Relaxed structures from a DFT study of F at the Σ3 (112)[1-10] symmetric tilt grain boundary in fcc Al

They can include metastable forms and reference structures, such as a clean host or a free molecule. Learned potentials proposed many of the starting structures, and made any amorphous part.

A slab (Al127F), relaxed in r2SCAN with the first 16 atoms held:
128
Lattice="5.6493 6.9189 0 -5.6493 6.9189 0 0 0 38.37" pbc="T T F"
Al -4.946 6.521 17.915
Al -2.121 6.521 17.915
Al 0.703 6.521 17.915
Al 3.528 6.521 17.915
Al -0.709 1.93 18.584
Al -3.533 8.849 18.584
Al -0.709 8.849 18.584
Al 2.116 8.849 18.584
Al -3.533 4.887 19.699
Al -0.709 4.887 19.699
Al 2.116 4.887 19.699
Al -0.709 11.806 19.699
Al -2.121 2.717 20.74
Al 0.703 2.718 20.74
Al -2.121 9.636 20.74
Al 0.703 9.636 20.74
Al 0.729 1.969 6.46
Al -2.098 8.889 6.461
Al 0.73 8.891 6.461
Al 3.55 8.887 6.459
Al -0.686 4.226 7.24
Al 2.139 4.229 7.237
Al -0.685 11.148 7.237
Al 2.138 11.147 7.238
Al -4.927 6.532 7.939
Al -2.102 6.533 7.938
Al 0.724 6.532 7.938
Al 3.548 6.532 7.935
Al -0.684 1.934 8.89
Al -3.508 8.853 8.889
Al -0.684 8.855 8.891
Al 2.142 8.854 8.89
Al -2.097 4.243 9.7
Al 0.728 4.242 9.7
Al -2.098 11.162 9.699
Al 0.727 11.163 9.699
Al -3.513 6.555 10.462
Al -0.688 6.554 10.462
Al 2.136 6.554 10.461
Al 4.961 6.555 10.46
Al 0.722 1.934 11.306
Al -2.104 8.852 11.306
Al 0.723 8.854 11.306
Al 3.546 8.853 11.306
Al -0.698 4.252 12.123
Al 2.127 4.251 12.123
Al -0.698 11.172 12.123
Al 2.127 11.171 12.123
Al -4.937 6.554 12.933
Al -2.113 6.553 12.933
Al 0.712 6.553 12.932
Al 3.535 6.553 12.932
Al -0.701 1.934 13.747
Al -3.525 8.853 13.748
Al -0.701 8.854 13.745
Al 2.124 8.854 13.746
Al -2.116 4.24 14.563
Al 0.708 4.24 14.563
Al -2.116 11.159 14.563
Al 0.708 11.158 14.562
Al -3.531 6.542 15.405
Al -0.706 6.541 15.405
Al 2.119 6.542 15.407
Al 4.943 6.543 15.407
Al 0.705 1.928 16.174
Al -2.119 8.846 16.172
Al 0.707 8.846 16.172
Al 3.529 8.846 16.172
Al -0.705 4.227 16.992
Al 2.121 4.228 16.992
Al -0.704 11.144 16.989
Al 2.12 11.146 16.991
Al -3.53 7.295 21.241
Al -0.706 7.29 21.235
Al 2.117 7.292 21.232
Al 4.942 7.293 21.237
Al -2.119 5.053 22.19
Al 0.703 5.055 22.188
Al 3.525 5.056 22.18
Al 0.705 11.976 22.184
Al -0.706 2.732 23.098
Al 2.117 2.74 23.098
Al -0.707 9.66 23.092
Al 2.121 9.657 23.097
Al -4.936 7.346 23.778
Al 3.531 7.346 23.779
Al -2.113 7.352 23.781
Al 0.707 7.352 23.779
Al -3.523 5.059 24.647
Al -0.7 5.057 24.634
Al 2.122 5.062 24.638
Al -0.699 11.98 24.626
Al -2.11 2.745 25.512
Al 0.713 2.744 25.511
Al -2.11 9.669 25.502
Al 0.713 9.668 25.501
Al -0.696 7.357 26.248
Al -3.518 7.36 26.262
Al 2.129 7.36 26.262
Al 4.954 7.367 26.253
Al -2.1 5.048 27.085
Al 0.724 5.047 27.085
Al 3.55 5.049 27.077
Al 0.717 11.97 27.076
Al 2.135 2.729 27.946
Al -0.691 9.641 27.94
Al 2.134 9.646 27.949
Al -0.683 2.777 27.995
Al -2.077 7.34 28.717
Al 0.708 7.341 28.711
Al -4.935 7.362 28.695
Al 3.569 7.361 28.69
Al -3.543 5.025 29.469
Al 2.175 5.031 29.469
Al -0.684 11.946 29.491
Al -0.685 5.093 29.557
Al -2.084 9.59 30.434
Al 0.704 9.592 30.423
Al -2.095 2.745 30.494
Al 0.717 2.744 30.504
Al -3.52 7.325 31.111
Al 2.153 7.322 31.111
Al 4.965 7.307 31.155
Al 3.548 5.028 31.935
Al -2.168 5.086 31.896
Al 0.786 5.111 31.888
Al 0.732 11.935 31.938
F -0.689 5.229 33.014

A slab (Al127F), relaxed in r2SCAN with the first 16 atoms held:
128
Lattice="5.6493 6.9189 0 -5.6493 6.9189 0 0 0 38.37" pbc="T T F"
Al -4.946 6.521 17.915
Al -2.121 6.521 17.915
Al 0.703 6.521 17.915
Al 3.528 6.521 17.915
Al -0.709 1.93 18.584
Al -3.533 8.849 18.584
Al -0.709 8.849 18.584
Al 2.116 8.849 18.584
Al -3.533 4.887 19.699
Al -0.709 4.887 19.699
Al 2.116 4.887 19.699
Al -0.709 11.806 19.699
Al -2.121 2.717 20.74
Al 0.703 2.718 20.74
Al -2.121 9.636 20.74
Al 0.703 9.636 20.74
Al 0.725 1.963 6.46
Al -2.097 8.882 6.467
Al 0.731 8.885 6.462
Al 3.554 8.883 6.459
Al -0.685 4.222 7.241
Al 2.139 4.222 7.243
Al -0.684 11.143 7.241
Al 2.139 11.143 7.237
Al -4.925 6.528 7.937
Al -2.101 6.527 7.94
Al 0.724 6.529 7.94
Al 3.55 6.529 7.94
Al -0.683 1.931 8.891
Al -3.508 8.849 8.892
Al -0.682 8.851 8.893
Al 2.142 8.852 8.89
Al -2.099 4.24 9.7
Al 0.726 4.239 9.703
Al -2.097 11.158 9.703
Al 0.727 11.159 9.7
Al -3.514 6.55 10.461
Al -0.689 6.551 10.463
Al 2.136 6.551 10.462
Al 4.961 6.551 10.461
Al 0.72 1.93 11.306
Al -2.104 8.85 11.306
Al 0.722 8.852 11.306
Al 3.546 8.851 11.306
Al -0.699 4.249 12.124
Al 2.126 4.25 12.124
Al -0.697 11.169 12.124
Al 2.126 11.169 12.122
Al -4.939 6.55 12.93
Al -2.114 6.551 12.932
Al 0.711 6.552 12.933
Al 3.536 6.55 12.932
Al -0.701 1.932 13.747
Al -3.527 8.851 13.746
Al -0.701 8.853 13.747
Al 2.124 8.853 13.747
Al -2.118 4.239 14.562
Al 0.707 4.239 14.566
Al -2.116 11.159 14.565
Al 0.708 11.16 14.564
Al -3.531 6.542 15.405
Al -0.708 6.542 15.407
Al 2.118 6.542 15.406
Al 4.944 6.542 15.407
Al 0.704 1.927 16.172
Al -2.119 8.846 16.172
Al 0.705 8.847 16.173
Al 3.528 8.846 16.171
Al -0.706 4.226 16.992
Al 2.12 4.226 16.993
Al -0.705 11.146 16.992
Al 2.12 11.146 16.99
Al -3.531 7.296 21.243
Al -0.704 7.294 21.232
Al 2.116 7.298 21.23
Al 4.94 7.298 21.236
Al -2.12 5.054 22.187
Al 0.706 5.059 22.183
Al 3.529 5.06 22.185
Al 0.704 11.977 22.188
Al -0.704 2.735 23.097
Al 2.12 2.74 23.101
Al -0.704 9.66 23.101
Al 2.117 9.656 23.096
Al -2.114 7.349 23.774
Al 3.536 7.349 23.777
Al -4.941 7.351 23.786
Al 0.71 7.351 23.777
Al -3.525 5.064 24.643
Al -0.693 5.061 24.639
Al 2.13 5.065 24.639
Al -0.7 11.985 24.64
Al -2.108 2.752 25.504
Al 0.72 2.757 25.515
Al -2.107 9.675 25.509
Al 0.713 9.675 25.516
Al -3.527 7.374 26.237
Al -0.681 7.372 26.242
Al 2.137 7.368 26.258
Al 4.95 7.368 26.253
Al -2.097 5.067 27.063
Al 0.735 5.065 27.084
Al 3.549 5.059 27.092
Al 0.717 11.98 27.085
Al -0.689 2.75 27.959
Al 2.148 2.753 27.986
Al -0.69 9.671 27.982
Al 2.147 9.664 27.96
Al 3.556 7.347 28.73
Al -4.928 7.354 28.696
Al -2.096 7.389 28.66
Al 0.742 7.352 28.698
Al 2.177 5.013 29.543
Al -3.492 5.081 29.475
Al -0.697 5.078 29.475
Al -0.711 11.93 29.54
Al -2.099 2.765 30.469
Al 0.721 2.796 30.476
Al 0.733 9.701 30.473
Al -3.469 7.457 31.071
Al -0.725 7.457 31.075
Al 2.13 7.403 31.173
Al 4.981 7.41 31.169
Al -2.098 5.116 31.921
Al 0.616 5.186 31.876
Al 3.565 5.217 31.914
Al 0.836 12.105 31.877
F -2.121 11.23 33.312
